Relaxed surfaces of Ca2P2O7 (C2/c)

Miller indices refer to the conventional cell with roughly a = 10.5 Å, b = 9.0 Å, c = 6.8 Å, beta = 119.6°. A slab's termination, or an adsorbate's site, needn't be the most stable one. Unless it was free, the lattice is the bulk crystal's, which may come from another functional.

A (11-1) slab (8 Ca, 28 O and 8 P atoms), relaxed in r2SCAN+rVV10 with the first 18 atoms held:
44
Lattice="6.9189 0 0 -1.5368 7.5284 0 0 0 24.7545" pbc="T T F"
O 5.258 2.667 10.299
P 5.707 1.29 10.767
P 1.601 4.968 10.878
Ca 2.388 0.729 11.206
O 0.166 1.306 11.413
O 0.348 4.429 11.541
Ca 4.951 4.659 11.478
O 4.679 0.591 11.635
O 2.74 5.209 11.858
O 2.642 2.32 12.896
O 0.703 6.937 13.119
O 5.034 3.099 13.213
Ca 0.432 2.869 13.277
O 5.216 6.223 13.341
Ca 2.994 6.8 13.548
P 3.782 2.561 13.876
P -0.325 6.238 13.987
O 0.125 4.861 14.455
O -1.182 6.837 7.599
O 3.218 3.302 7.693
O 3.202 6.691 7.659
O 0.682 3.412 8.027
Ca 1.023 7.045 7.97
Ca 5.363 3.607 8.25
P 4.485 6.718 8.449
P 2.031 2.981 8.569
O 2.117 1.507 9.014
O 5.889 0.526 9.359
O 4.684 5.52 9.394
O 2.236 3.801 9.966
O 1.246 6.195 10.035
O 4.136 1.334 14.719
O 3.146 3.728 14.788
O 0.698 2.008 15.36
O -0.507 7.002 15.395
O 3.265 6.022 15.74
P 3.351 4.547 16.186
P 0.897 0.81 16.305
Ca 0.019 3.922 16.504
O 4.7 4.117 16.728
Ca 4.359 0.484 16.784
O 2.18 0.838 17.095
O 2.164 4.226 17.062
O 6.564 0.692 17.156

A (110) slab (8 Ca, 28 O and 8 P atoms), relaxed in r2SCAN+rVV10:
44
Lattice="6.813 0 0 2.5869 6.4171 0 0 0 28.0352" pbc="T T F"
O 3.15 5.818 8.014
O 3.08 3.247 8.702
O 6.615 4.121 8.76
P 3.087 4.745 9.061
Ca 2.002 0.954 9.241
O 4.218 0.214 9.274
Ca 5.18 2.555 9.448
P 7.049 5.187 9.732
O 4.238 4.991 10.05
O 8.62 4.998 9.997
O 7.011 1.62 10.556
O 6.572 4.93 11.177
O 2.733 1.136 11.564
O 5.063 1.94 11.906
P 6.613 1.447 12.015
Ca 4.607 5.377 12.23
O 3.237 3.488 12.392
O 6.673 0.015 12.51
P 3.541 2.007 12.499
Ca 8.027 4.529 12.846
O 7.299 2.363 13.005
O 3.516 1.487 13.927
O 5.884 4.93 14.108
O 2.101 4.054 15.031
Ca 1.373 1.888 15.189
P 5.858 4.41 15.536
O 2.727 6.402 15.525
O 6.163 2.929 15.643
Ca 4.793 1.04 15.805
P 2.787 4.97 16.02
O 4.337 4.477 16.13
O 6.667 5.281 16.471
O 2.828 1.487 16.858
O 2.389 4.797 17.479
O 0.78 1.419 18.038
O 5.162 1.426 17.985
P 2.351 1.23 18.303
Ca 4.22 3.862 18.588
Ca 7.398 5.463 18.794
O 5.182 6.203 18.761
P 6.313 1.672 18.974
O 2.785 2.296 19.275
O 6.32 3.171 19.333
O 6.25 0.599 20.022

A (10-1) slab (16 Ca, 56 O and 16 P atoms), relaxed in r2SCAN+rVV10:
88
Lattice="9.0421 0 0 0 9.2544 0 0 0 29.2361" pbc="T T F"
O 5.651 1.965 8.314
O 7.912 6.592 8.314
O 8.152 1.261 8.623
O 5.411 5.888 8.623
P 6.666 1.055 8.927
O 7.258 4.211 8.9
P 6.897 5.683 8.927
O 6.306 8.838 8.9
Ca 4.521 3.63 9.315
Ca 0 8.258 9.315
Ca 0.108 3.213 9.64
O 2.27 4.621 9.564
Ca 4.413 7.84 9.64
O 2.251 9.248 9.564
O 6.632 1.425 10.567
O 6.931 6.052 10.567
O 3.527 1.83 10.814
O 0.994 6.457 10.814
P 2.336 0.845 10.866
P 2.185 5.472 10.866
O 1.032 1.672 11.078
O 3.489 6.299 11.078
O 5.527 4.078 11.345
O 8.036 8.706 11.345
P 6.805 0.276 11.633
P 6.758 4.903 11.633
O 8.035 4.118 11.769
O 5.528 8.745 11.769
O 2.04 4.451 12.024
O 2.481 9.078 12.024
Ca 3.945 3.134 12.751
Ca 0.576 7.761 12.751
O 7.152 1.151 12.896
O 6.411 5.778 12.896
Ca 0.531 3.023 13.075
Ca 3.99 7.651 13.075
O 2.396 2.016 13.998
O 2.125 6.643 13.998
O 5.558 2.501 14.317
O 8.005 7.128 14.317
P 6.806 1.65 14.412
P 6.757 6.277 14.412
O 0.96 0.01 14.496
O 3.561 4.637 14.496
O 8.082 2.404 14.74
O 5.481 7.031 14.74
P 2.236 0.764 14.824
P 2.285 5.391 14.824
O 1.037 4.54 14.919
O 3.484 9.167 14.919
O 6.646 0.397 15.238
O 6.917 5.024 15.238
Ca 5.052 4.017 16.162
Ca 8.511 8.645 16.162
O 1.89 1.263 16.34
O 2.631 5.89 16.34
Ca 8.466 3.907 16.485
Ca 5.097 8.534 16.485
O 6.561 2.59 17.212
O 7.002 7.217 17.212
O 3.514 2.923 17.467
O 1.007 7.55 17.467
P 2.237 2.138 17.603
P 2.284 6.765 17.603
O 1.006 2.962 17.891
O 3.515 7.59 17.891
O 8.01 0.741 18.158
O 5.553 5.368 18.158
O 5.515 0.584 18.422
P 6.706 1.569 18.371
O 8.048 5.211 18.422
P 6.857 6.196 18.371
O 2.41 0.989 18.669
O 2.111 5.616 18.669
Ca 4.629 3.828 19.596
Ca 8.934 8.455 19.596
O 6.791 2.42 19.673
O 6.772 7.047 19.673
Ca 0 3.41 19.921
Ca 4.521 8.038 19.921
P 2.376 1.358 20.309
O 2.737 2.83 20.336
P 2.145 5.985 20.309
O 1.785 7.457 20.336
O 0.89 1.153 20.613
O 3.631 5.78 20.613
O 3.391 0.449 20.922
O 1.13 5.076 20.922

A (11-1) slab (12 Ca, 42 O and 12 P atoms), relaxed in r2SCAN+rVV10 with the first 32 atoms held:
66
Lattice="6.9189 0 0 -1.5368 7.5284 0 0 0 30.1404" pbc="T T F"
O 0.166 1.306 11.413
O 0.348 4.429 11.541
Ca 4.951 4.659 11.478
O 4.679 0.591 11.635
O 2.74 5.209 11.858
O 2.642 2.32 12.896
O 0.703 6.937 13.119
O 5.034 3.099 13.213
Ca 0.432 2.869 13.277
O 5.216 6.223 13.341
Ca 2.994 6.8 13.548
P 3.782 2.561 13.876
P -0.325 6.238 13.987
O 0.125 4.861 14.455
O 4.073 1.351 14.753
O 3.207 3.766 14.775
O 0.298 1.953 15.387
O -0.372 7.067 15.366
O 2.71 5.972 15.685
P 3.16 4.595 16.153
P 0.59 0.744 16.264
Ca -0.159 4.033 16.592
O 4.538 4.61 16.799
O 6.257 0.205 16.927
Ca 3.94 0.435 16.864
O 2.132 3.896 17.021
O 1.73 0.985 17.244
O 0.095 5.624 18.282
O -0.308 2.713 18.505
O 2.487 6.404 18.599
O 4.205 1.999 18.727
Ca 4.803 6.174 18.663
O -1.178 6.783 7.587
O 3.211 3.298 7.689
O 3.204 6.691 7.656
O 0.678 3.412 8.031
Ca 1.022 7.023 7.972
Ca 5.358 3.596 8.242
P 4.489 6.69 8.441
P 2.026 2.971 8.565
O 2.105 1.493 8.999
O 5.932 0.497 9.356
O 4.667 5.494 9.39
O 2.236 3.774 9.976
O 1.257 6.181 10.029
O 5.218 2.635 10.276
P 5.721 1.267 10.749
P 1.609 4.954 10.876
Ca 2.377 0.761 11.209
Ca 1.994 2.543 18.931
P 1.226 5.878 19.265
P 5.57 2.037 19.392
O 6.072 0.67 19.865
O 1.578 4.652 20.111
O 0.599 7.059 20.165
O 5.358 2.807 20.784
O 5.087 5.339 20.75
O 2.266 1.811 21.141
P 2.345 0.333 21.575
P 5.265 4.143 21.7
Ca 4.395 7.237 21.898
O 2.157 7.421 22.109
Ca 1.813 3.81 22.168
O 1.16 0.006 22.451
O -0.369 4.142 22.485
O 4.013 4.05 22.553
